Relaxed structures: R-3m BaTiF6(01-12) on Cmcm Al2TiO5(010)

2 cells of BaTiF6(01-12) on 2 of Al2TiO5(010), with [2-1-10] along [100]; the film is strained by −1.0% and −2.2% in the plane and +1.4% along its normal. The learned potential PET-MAD placed the film on the substrate, for up to three pairs of terminations. DFT then relaxed up to 6 Å on each side of the interface, with the rest of the substrate held and the rest of the film rigid, and the same atoms of each slab alone.

The interface (32 Al, 12 Ba, 72 F, 80 O and 28 Ti atoms), relaxed in r2SCAN+rVV10:
224
Lattice="7.1802 0 0 0 9.6411 0 0 0 51.2" pbc="T T F"
O 3.589 0.972 6.785
O 7.179 0.972 6.785
O 3.586 3.851 6.782
O 7.177 3.851 6.782
Ti 3.589 2.413 7.806
Ti 7.179 2.413 7.806
Al 3.589 5.256 7.859
Al 7.179 5.256 7.859
Al 0 9.207 7.862
Al 3.59 9.207 7.862
O 1.794 5.519 8.052
O 5.384 5.519 8.052
O 1.795 8.951 8.056
O 5.385 8.951 8.056
O 3.589 7.234 8.507
O 7.179 7.234 8.507
O 1.794 2.412 8.743
O 5.384 2.412 8.743
Ti 1.795 7.231 9.326
Ti 5.385 7.231 9.326
O 3.589 0.617 9.368
O 7.179 0.617 9.368
O 3.589 4.205 9.365
O 7.179 4.205 9.365
Al 1.793 0.648 9.738
Al 5.384 0.648 9.738
Al 1.793 4.171 9.738
Al 5.383 4.171 9.738
O 1.794 5.931 10.599
O 5.384 5.931 10.599
O 1.793 8.529 10.601
O 5.383 8.529 10.601
O 1.794 1.138 11.473
O 5.384 1.138 11.473
O 1.794 3.681 11.472
O 5.384 3.681 11.472
Al 1.795 5.361 12.347
Al 5.385 5.361 12.347
Al 1.795 9.101 12.347
Al 5.385 9.101 12.347
Ti 1.795 2.41 12.763
Ti 5.385 2.41 12.763
O 0 5.46 12.784
O 3.59 5.46 12.784
O 0 9.002 12.784
O 3.59 9.002 12.784
O 1.795 7.231 13.225
O 5.385 7.231 13.225
O 0 2.41 13.513
O 3.59 2.41 13.513
O 1.795 0.639 13.954
O 5.385 0.639 13.954
O 1.795 4.182 13.954
O 5.385 4.182 13.954
Ti 0 7.231 13.975
Ti 3.59 7.231 13.975
Al 0 0.54 14.391
Al 3.59 0.54 14.391
Al 0 4.28 14.391
Al 3.59 4.28 14.391
O 0 5.948 15.286
O 3.59 5.948 15.286
O 0 8.514 15.286
O 3.59 8.514 15.286
O 0 1.127 16.116
O 3.59 1.127 16.116
O 0 3.693 16.116
O 3.59 3.693 16.116
Al 0 5.361 17.011
Al 3.59 5.361 17.011
Al 0 9.101 17.011
Al 3.59 9.101 17.011
Ti 0 2.41 17.426
Ti 3.59 2.41 17.426
O 1.795 5.46 17.447
O 5.385 5.46 17.447
O 1.795 9.002 17.447
O 5.385 9.002 17.447
O 0 7.231 17.889
O 3.59 7.231 17.889
O 1.795 2.41 18.176
O 5.385 2.41 18.176
O 0 0.639 18.618
O 3.59 0.639 18.618
O 0 4.182 18.618
O 3.59 4.182 18.618
Ti 1.795 7.231 18.639
Ti 5.385 7.231 18.639
Al 1.795 0.54 19.055
Al 5.385 0.54 19.055
Al 1.795 4.28 19.055
Al 5.385 4.28 19.055
O 1.789 5.959 19.949
O 5.392 5.959 19.923
O 5.37 8.505 19.922
O 1.802 8.502 19.955
O 1.803 1.105 20.78
O 5.371 1.093 20.83
O 1.788 3.709 20.773
O 5.386 3.722 20.822
Al 5.389 5.474 21.642
Al 5.368 8.979 21.637
Al 1.787 5.43 21.699
Al 1.8 9.039 21.708
Ti 1.792 2.413 22.021
Ti 5.377 2.411 22.109
O 3.619 5.422 22.074
O 7.148 5.415 22.098
O 7.137 9.05 22.083
O 3.62 9.06 22.132
O 1.792 7.242 22.638
O 5.379 7.235 22.561
O 0.048 2.386 22.806
O 3.531 2.438 22.827
O 1.782 0.576 23.315
O 1.795 4.255 23.286
O 5.382 0.886 23.514
O 5.38 3.978 23.473
Ti 3.612 7.244 23.547
Ti 7.15 7.245 23.534
Al 7.163 0.493 23.598
Al 3.587 4.332 23.594
Al 3.585 0.511 23.695
Al 0.002 4.319 23.657
O 3.864 5.822 24.59
O 6.891 5.856 24.593
O 3.92 8.616 24.634
O 6.889 8.652 24.611
F 0.337 3.467 25.288
F 1.82 7.339 25.309
F 3.224 1.307 25.352
F 3.033 3.622 25.578
F 0.552 1.163 25.686
Ti 1.785 2.416 26.255
Ba 5.377 4.976 26.662
Ba 5.401 9.506 26.709
F 0.399 6.037 27.105
Ti 1.804 7.193 27.11
F 2.982 5.766 27.158
F 3.143 8.465 27.475
F 0.626 8.628 27.499
F 1.145 3.485 27.584
F 2.401 1.477 27.662
F 5.355 2.713 28.225
F 5.43 7.357 28.218
F 1.802 6.908 29.003
F 6.914 0.965 29.29
F 4.333 0.634 29.373
F 4.185 5.497 29.472
F 6.719 5.499 29.488
Ti 5.49 1.95 29.978
Ti 5.457 6.741 30.001
Ba 1.908 9.238 30.012
Ba 1.859 4.46 30.053
F 6.704 8.025 30.543
F 4.139 3.083 30.551
F 4.173 7.944 30.62
F 6.712 3.181 30.651
F 1.891 2.036 31.453
F 1.891 6.856 31.453
F 5.469 1.238 31.738
F 5.469 6.059 31.738
F 3.16 0.12 32.546
F 3.16 4.941 32.546
F 0.604 0.095 32.557
F 0.604 4.915 32.557
Ti 1.885 1.306 33.18
Ba 5.475 3.714 33.178
Ti 1.885 6.127 33.18
Ba 5.475 8.534 33.178
F 0.613 2.491 33.821
F 3.166 2.519 33.805
F 0.613 7.312 33.821
F 3.166 7.339 33.805
F 5.481 1.371 34.621
F 5.481 6.191 34.621
F 1.879 0.573 34.906
F 1.879 5.394 34.906
F 4.194 4.25 35.725
F 6.75 4.276 35.714
F 4.194 9.071 35.725
F 6.75 9.096 35.714
Ti 5.475 0.641 36.348
Ba 1.885 3.049 36.346
Ti 5.475 5.462 36.348
Ba 1.885 7.869 36.346
F 4.203 1.826 36.989
F 6.756 1.854 36.973
F 4.203 6.647 36.989
F 6.756 6.674 36.973
F 1.891 0.706 37.789
F 1.891 5.526 37.789
F 5.469 4.729 38.074
F 5.469 9.549 38.074
F 0.609 3.565 38.888
F 3.164 3.558 38.889
F 0.609 8.385 38.888
F 3.164 8.379 38.889
Ti 1.89 4.76 39.477
Ti 1.89 9.581 39.477
Ba 5.478 2.38 39.642
Ba 5.478 7.201 39.642
F 0.615 1.137 40.13
F 3.162 1.137 40.127
F 0.615 5.957 40.13
F 3.162 5.958 40.127
F 5.477 0.026 41.131
F 5.477 4.846 41.131
F 1.891 4.029 41.23
F 1.891 8.85 41.23
F 4.21 2.835 42.115
F 6.747 2.842 42.111
F 4.21 7.655 42.115
F 6.747 7.662 42.111
Ba 1.886 1.676 42.518
Ba 1.886 6.496 42.518
Ti 5.475 4.059 42.888
Ti 5.475 8.879 42.888
F 4.022 0.293 43.39
F 6.931 0.292 43.387
F 4.022 5.113 43.39
F 6.931 5.113 43.387
F 5.477 3.17 44.429
F 5.477 7.99 44.429

The strained slab of R-3m BaTiF6(01-12) alone (12 Ba, 72 F and 12 Ti atoms), relaxed in r2SCAN+rVV10:
96
Lattice="7.1802 0 0 0 9.6411 0 0 0 33.6" pbc="T T F"
F 1.939 3.58 7.17
F 1.936 8.406 7.173
F 0.371 1.678 8.185
F 3.268 6.387 8.247
F 0.368 6.503 8.185
F 3.271 1.566 8.253
Ti 1.851 2.68 8.709
Ti 1.851 7.501 8.709
Ba 5.448 0.227 9.057
Ba 5.446 5.048 9.057
F 0.625 3.964 9.445
F 3.151 3.849 9.523
F 3.153 8.666 9.523
F 0.627 8.785 9.452
F 5.511 2.694 10.324
F 5.512 7.514 10.324
F 1.771 1.908 10.472
F 1.772 6.726 10.47
F 4.136 0.833 11.417
F 4.136 5.654 11.418
F 6.67 0.717 11.457
F 6.67 5.537 11.457
Ba 1.85 4.366 11.934
Ba 1.851 9.187 11.935
Ti 5.447 1.981 12.085
Ti 5.448 6.801 12.085
F 6.744 3.148 12.684
F 4.193 3.215 12.659
F 4.194 8.035 12.659
F 6.745 7.969 12.684
F 1.857 2.017 13.488
F 1.857 6.837 13.488
F 5.435 1.22 13.773
F 5.435 6.04 13.773
F 0.57 0.076 14.592
F 3.126 0.102 14.581
F 0.57 4.897 14.592
F 3.126 4.922 14.581
Ti 1.851 1.288 15.215
Ba 5.441 3.695 15.213
Ti 1.851 6.108 15.215
Ba 5.441 8.516 15.213
F 3.132 2.5 15.84
F 3.132 7.321 15.84
F 0.579 2.472 15.856
F 0.579 7.293 15.856
F 5.447 1.352 16.656
F 5.447 6.173 16.656
F 1.845 0.555 16.941
F 1.845 5.375 16.941
F 6.716 4.257 17.749
F 6.716 9.078 17.749
F 4.16 4.232 17.76
F 4.16 9.052 17.76
Ti 5.441 0.623 18.383
Ba 1.851 3.03 18.381
Ti 5.441 5.443 18.383
Ba 1.851 7.85 18.381
F 4.169 1.807 19.024
F 6.722 1.835 19.008
F 4.169 6.628 19.024
F 6.722 6.656 19.008
F 1.857 0.687 19.824
F 1.857 5.507 19.824
F 5.435 4.71 20.109
F 5.435 9.531 20.109
F 0.575 3.546 20.923
F 3.13 3.54 20.924
F 0.575 8.367 20.923
F 3.13 8.36 20.924
Ti 1.856 4.741 21.512
Ti 1.856 9.562 21.512
Ba 5.444 2.361 21.677
Ba 5.444 7.182 21.677
F 0.581 1.118 22.165
F 3.128 1.118 22.162
F 0.581 5.939 22.165
F 3.128 5.939 22.162
F 5.443 0.007 23.166
F 5.443 4.828 23.166
F 1.857 4.011 23.265
F 1.857 8.831 23.265
F 6.713 2.823 24.146
F 6.713 7.643 24.146
F 4.176 2.816 24.15
F 4.176 7.637 24.15
Ba 1.852 1.657 24.553
Ba 1.852 6.478 24.553
Ti 5.441 4.04 24.923
Ti 5.441 8.861 24.923
F 3.988 0.274 25.425
F 6.897 0.273 25.422
F 3.988 5.095 25.425
F 6.897 5.094 25.422
F 5.443 3.151 26.465
F 5.443 7.971 26.465
